Relaxed crystal structures

ScPtSn (F-43m), relaxed in PBEsol:
{"group": "F-43m", "cell": {"a": 6.338}, "sites": [["Sc", "4a", 0, 0, 0], ["Sn", "4b", 0.5, 0.5, 0.5], ["Pt", "4c", 0.25, 0.25, 0.25]]}

CaScPt2 (Fm-3m), relaxed in PBEsol:
{"group": "Fm-3m", "cell": {"a": 6.661}, "sites": [["Sc", "4a", 0, 0, 0], ["Ca", "4b", 0.5, 0.5, 0.5], ["Pt", "8c", 0.25, 0.25, 0.25]]}

LiScPt2 (Fm-3m), relaxed in PBEsol:
{"group": "Fm-3m", "cell": {"a": 6.239}, "sites": [["Sc", "4a", 0, 0, 0], ["Li", "4b", 0.5, 0.5, 0.5], ["Pt", "8c", 0.25, 0.25, 0.25]]}

ScMg3Pt4 (Im-3m), relaxed in r2SCAN:
{"group": "Im-3m", "cell": {"a": 6.363}, "sites": [["Sc", "2a", 0, 0, 0], ["Mg", "6b", 0, 0.5, 0.5], ["Pt", "8c", 0.25, 0.25, 0.25]]}

LuScPt2 (Fm-3m), relaxed in PBEsol:
{"group": "Fm-3m", "cell": {"a": 6.647}, "sites": [["Sc", "4a", 0, 0, 0], ["Lu", "4b", 0.5, 0.5, 0.5], ["Pt", "8c", 0.25, 0.25, 0.25]]}

Sc2PdPt (Fm-3m), relaxed in r2SCAN:
{"group": "Fm-3m", "cell": {"a": 6.572}, "sites": [["Pt", "4a", 0, 0, 0], ["Pd", "4b", 0.5, 0.5, 0.5], ["Sc", "8c", 0.25, 0.25, 0.25]]}

Sc2PdPt (Amm2), relaxed in r2SCAN:
{"group": "Amm2", "cell": {"a": 4.447, "b": 3.387, "c": 9.859}, "sites": [["Sc", "2a", 0, 0, 0.14], ["Sc", "2b", 0.5, 0, 0.8649], ["Pt", "2a", 0, 0, 0.4142], ["Pd", "2b", 0.5, 0, 0.5932]]}

Sc2PdPt (P4/mmm), relaxed in r2SCAN:
{"group": "P4/mmm", "cell": {"a": 3.294, "c": 6.562}, "sites": [["Pt", "1a", 0, 0, 0], ["Pd", "1b", 0, 0, 0.5], ["Sc", "2h", 0.5, 0.5, 0.2471]]}
